Relaxed structures from a DFT study of AlHCl adsorbed on Al-terminated γ-TiAl(110)

They can include metastable forms and reference structures, such as a clean host or a free molecule. Learned potentials proposed many of the starting structures, and made any amorphous part.

A slab (Al49ClHTi36), relaxed in rev-vdW-DF2 with the first 48 atoms held:
87
Lattice="12.1905 0 0 -4.0635 11.2331 0 0 0 25" pbc="T T F"
Al 0 1.404 6
Al 4.064 1.404 6
Al 8.127 1.404 6
Al 0 4.212 6
Al 4.064 4.212 6
Al 8.127 4.212 6
Al 0 7.021 6
Al 4.064 7.021 6
Al 8.127 7.021 6
Al 0 9.829 6
Al 4.064 9.829 6
Al 8.127 9.829 6
Ti 2.032 0 7.404
Ti 6.095 0 7.404
Ti 10.159 0 7.404
Ti 2.032 2.808 7.404
Ti 6.095 2.808 7.404
Ti 10.159 2.808 7.404
Ti -2.032 5.617 7.404
Ti 2.032 5.617 7.404
Ti 6.095 5.617 7.404
Ti -2.032 8.425 7.404
Ti 2.032 8.425 7.404
Ti 6.095 8.425 7.404
Al 0 1.404 8.808
Al 4.064 1.404 8.808
Al 8.127 1.404 8.808
Al 0 4.212 8.808
Al 4.064 4.212 8.808
Al 8.127 4.212 8.808
Al 0 7.021 8.808
Al 4.064 7.021 8.808
Al 8.127 7.021 8.808
Al 0 9.829 8.808
Al 4.064 9.829 8.808
Al 8.127 9.829 8.808
Ti 2.032 0 10.212
Ti 6.095 0 10.212
Ti 10.159 0 10.212
Ti 2.032 2.808 10.212
Ti 6.095 2.808 10.212
Ti 10.159 2.808 10.212
Ti -2.032 5.617 10.212
Ti 2.032 5.617 10.212
Ti 6.095 5.617 10.212
Ti -2.032 8.425 10.212
Ti 2.032 8.425 10.212
Ti 6.095 8.425 10.212
Al 0.001 1.414 11.624
Al 4.063 1.405 11.639
Al 0.005 4.222 11.63
Al 4.068 4.208 11.64
Al 8.122 4.205 11.641
Al 0.002 7.028 11.635
Al 4.066 7.023 11.638
Al 8.122 7.012 11.635
Al -0.006 9.83 11.633
Al 4.063 9.836 11.639
Al 8.125 9.821 11.623
Al 8.13 1.402 11.653
Ti 1.991 -0.001 13.028
Ti 10.214 0.006 13.038
Ti 2.02 2.818 13.041
Ti -2.019 5.622 13.039
Ti 2.034 5.635 13.046
Ti -2.048 8.422 13.042
Ti 2.025 8.443 13.045
Ti 6.08 0.001 13.061
Ti 6.085 2.776 13.094
Ti 10.184 2.822 13.056
Ti 6.088 5.598 13.055
Ti 6.106 8.426 13.051
Al 4.112 9.848 14.343
Al 0.005 1.416 14.374
Al 3.96 1.405 14.37
Al 0.007 4.229 14.365
Al 4.045 4.212 14.38
Al 8.144 4.227 14.354
Al -0.003 7.039 14.366
Al 4.068 7.037 14.368
Al 8.126 7.013 14.36
Al -0.059 9.835 14.354
Al 8.13 9.823 14.368
Al 8.329 1.444 14.522
Al 6.259 0.367 15.636
H 7.71 1.304 16.142
Cl 1.422 11.133 17.576

A slab (Al49ClHTi36), relaxed in rev-vdW-DF2 with the first 48 atoms held:
87
Lattice="12.1905 0 0 -4.0635 11.2331 0 0 0 25" pbc="T T F"
Al 0 1.404 6
Al 4.064 1.404 6
Al 8.127 1.404 6
Al 0 4.212 6
Al 4.064 4.212 6
Al 8.127 4.212 6
Al 0 7.021 6
Al 4.064 7.021 6
Al 8.127 7.021 6
Al 0 9.829 6
Al 4.064 9.829 6
Al 8.127 9.829 6
Ti 2.032 0 7.404
Ti 6.095 0 7.404
Ti 10.159 0 7.404
Ti 2.032 2.808 7.404
Ti 6.095 2.808 7.404
Ti 10.159 2.808 7.404
Ti -2.032 5.617 7.404
Ti 2.032 5.617 7.404
Ti 6.095 5.617 7.404
Ti -2.032 8.425 7.404
Ti 2.032 8.425 7.404
Ti 6.095 8.425 7.404
Al 0 1.404 8.808
Al 4.064 1.404 8.808
Al 8.127 1.404 8.808
Al 0 4.212 8.808
Al 4.064 4.212 8.808
Al 8.127 4.212 8.808
Al 0 7.021 8.808
Al 4.064 7.021 8.808
Al 8.127 7.021 8.808
Al 0 9.829 8.808
Al 4.064 9.829 8.808
Al 8.127 9.829 8.808
Ti 2.032 0 10.212
Ti 6.095 0 10.212
Ti 10.159 0 10.212
Ti 2.032 2.808 10.212
Ti 6.095 2.808 10.212
Ti 10.159 2.808 10.212
Ti -2.032 5.617 10.212
Ti 2.032 5.617 10.212
Ti 6.095 5.617 10.212
Ti -2.032 8.425 10.212
Ti 2.032 8.425 10.212
Ti 6.095 8.425 10.212
Al 0 1.414 11.624
Al 8.128 1.407 11.639
Al 0 4.224 11.629
Al 4.065 4.205 11.64
Al 8.122 4.205 11.643
Al 0 7.032 11.634
Al 4.067 7.02 11.637
Al 8.125 7.012 11.636
Al 0.004 9.837 11.639
Al 4.072 9.829 11.632
Al 8.124 9.82 11.624
Al 4.058 1.401 11.652
Ti 1.975 0.005 13.041
Ti 10.196 0 13.026
Ti 10.179 2.819 13.043
Ti -2.024 5.627 13.046
Ti 2.022 5.638 13.038
Ti 2.053 8.442 13.042
Ti 6.104 8.415 13.043
Ti 6.116 0.003 13.063
Ti 2.009 2.82 13.053
Ti 6.094 2.775 13.097
Ti 6.091 5.59 13.056
Ti -2.047 8.434 13.053
Al -0.043 9.852 14.342
Al -0.003 1.416 14.374
Al 8.232 1.406 14.368
Al 0.002 4.233 14.366
Al 4.037 4.228 14.359
Al 8.144 4.207 14.375
Al -0.001 7.048 14.363
Al 4.07 7.03 14.366
Al 8.124 7.011 14.363
Al 4.124 9.833 14.358
Al 8.115 9.824 14.367
Al 3.857 1.444 14.523
Al 5.932 0.378 15.636
H 4.474 1.299 16.145
Cl 2.654 11.154 17.573

A slab (Al49ClHTi36), relaxed in rev-vdW-DF2 with the first 48 atoms held:
87
Lattice="12.1905 0 0 -4.0635 11.2331 0 0 0 25" pbc="T T F"
Al 0 1.404 6
Al 4.064 1.404 6
Al 8.127 1.404 6
Al 0 4.212 6
Al 4.064 4.212 6
Al 8.127 4.212 6
Al 0 7.021 6
Al 4.064 7.021 6
Al 8.127 7.021 6
Al 0 9.829 6
Al 4.064 9.829 6
Al 8.127 9.829 6
Ti 2.032 0 7.404
Ti 6.095 0 7.404
Ti 10.159 0 7.404
Ti 2.032 2.808 7.404
Ti 6.095 2.808 7.404
Ti 10.159 2.808 7.404
Ti -2.032 5.617 7.404
Ti 2.032 5.617 7.404
Ti 6.095 5.617 7.404
Ti -2.032 8.425 7.404
Ti 2.032 8.425 7.404
Ti 6.095 8.425 7.404
Al 0 1.404 8.808
Al 4.064 1.404 8.808
Al 8.127 1.404 8.808
Al 0 4.212 8.808
Al 4.064 4.212 8.808
Al 8.127 4.212 8.808
Al 0 7.021 8.808
Al 4.064 7.021 8.808
Al 8.127 7.021 8.808
Al 0 9.829 8.808
Al 4.064 9.829 8.808
Al 8.127 9.829 8.808
Ti 2.032 0 10.212
Ti 6.095 0 10.212
Ti 10.159 0 10.212
Ti 2.032 2.808 10.212
Ti 6.095 2.808 10.212
Ti 10.159 2.808 10.212
Ti -2.032 5.617 10.212
Ti 2.032 5.617 10.212
Ti 6.095 5.617 10.212
Ti -2.032 8.425 10.212
Ti 2.032 8.425 10.212
Ti 6.095 8.425 10.212
Al -0.004 1.411 11.618
Al 4.059 1.393 11.639
Al 8.128 1.409 11.633
Al 0.003 4.228 11.63
Al 4.059 4.2 11.638
Al 8.126 4.209 11.638
Al 0.006 7.038 11.642
Al 4.063 7.015 11.63
Al 8.125 7.013 11.636
Al 4.069 9.832 11.636
Al 8.119 9.813 11.624
Al 0.01 9.839 11.656
Ti 2 2.806 13.037
Ti 10.189 2.825 13.038
Ti -2.023 5.628 13.048
Ti 2.033 5.635 13.044
Ti 6.087 5.587 13.043
Ti 6.081 8.41 13.044
Ti -2.112 11.225 13.038
Ti 6.128 11.229 13.016
Ti 6.15 0.004 13.085
Ti 6.081 2.782 13.064
Ti -2.049 8.434 13.066
Ti 2.068 8.453 13.073
Al 3.973 1.4 14.336
Al 8.22 1.427 14.345
Al -0.016 1.409 14.367
Al 0.005 4.233 14.364
Al 4.041 4.191 14.366
Al 8.142 4.206 14.361
Al 0.006 7.047 14.373
Al 4.08 6.998 14.356
Al 8.111 7.007 14.363
Al 8.087 9.813 14.376
Al -0.051 9.856 14.372
Al 4.198 9.814 14.501
Al 6.147 0.073 15.734
Cl 3.738 9.94 16.82
H 5.495 0.701 17.053

A slab (Al49ClHTi36), relaxed in rev-vdW-DF2 with the first 48 atoms held:
87
Lattice="12.1905 0 0 -4.0635 11.2331 0 0 0 25" pbc="T T F"
Al 0 1.404 6
Al 4.064 1.404 6
Al 8.127 1.404 6
Al 0 4.212 6
Al 4.064 4.212 6
Al 8.127 4.212 6
Al 0 7.021 6
Al 4.064 7.021 6
Al 8.127 7.021 6
Al 0 9.829 6
Al 4.064 9.829 6
Al 8.127 9.829 6
Ti 2.032 0 7.404
Ti 6.095 0 7.404
Ti 10.159 0 7.404
Ti 2.032 2.808 7.404
Ti 6.095 2.808 7.404
Ti 10.159 2.808 7.404
Ti -2.032 5.617 7.404
Ti 2.032 5.617 7.404
Ti 6.095 5.617 7.404
Ti -2.032 8.425 7.404
Ti 2.032 8.425 7.404
Ti 6.095 8.425 7.404
Al 0 1.404 8.808
Al 4.064 1.404 8.808
Al 8.127 1.404 8.808
Al 0 4.212 8.808
Al 4.064 4.212 8.808
Al 8.127 4.212 8.808
Al 0 7.021 8.808
Al 4.064 7.021 8.808
Al 8.127 7.021 8.808
Al 0 9.829 8.808
Al 4.064 9.829 8.808
Al 8.127 9.829 8.808
Ti 2.032 0 10.212
Ti 6.095 0 10.212
Ti 10.159 0 10.212
Ti 2.032 2.808 10.212
Ti 6.095 2.808 10.212
Ti 10.159 2.808 10.212
Ti -2.032 5.617 10.212
Ti 2.032 5.617 10.212
Ti 6.095 5.617 10.212
Ti -2.032 8.425 10.212
Ti 2.032 8.425 10.212
Ti 6.095 8.425 10.212
Al -0.005 1.399 11.606
Al 4.059 1.393 11.644
Al 8.137 1.411 11.634
Al 0.008 4.237 11.613
Al 4.052 4.204 11.638
Al 8.131 4.207 11.64
Al 4.063 7.013 11.639
Al 8.118 6.996 11.635
Al 0.011 7.052 11.637
Al 4.079 9.833 11.629
Al 8.111 9.811 11.617
Al 0.002 9.843 11.652
Ti 10.186 -0.001 13.023
Ti 1.955 2.803 13.018
Ti 6.087 2.791 13.004
Ti 10.244 2.825 13.011
Ti -1.983 5.638 13.043
Ti 2.01 5.646 13.045
Ti -2.083 8.423 13.035
Ti 6.096 8.38 13.037
Ti -2.122 11.221 13.032
Ti 6.146 0.012 13.112
Ti 6.074 5.564 13.083
Ti 2.074 8.482 13.085
Al 3.932 1.376 14.344
Al 8.248 4.206 14.346
Al -0.104 9.848 14.349
Al -0.017 1.397 14.36
Al 8.287 1.427 14.357
Al 0.01 4.242 14.366
Al 3.939 4.189 14.356
Al 4.072 7.002 14.379
Al 8.125 6.987 14.362
Al 0.003 7.079 14.358
Al 4.23 9.83 14.408
Al 8.099 9.803 14.362
H 2.364 9.852 14.4
Al 6.098 2.755 15.538
Cl 6.103 2.749 17.663
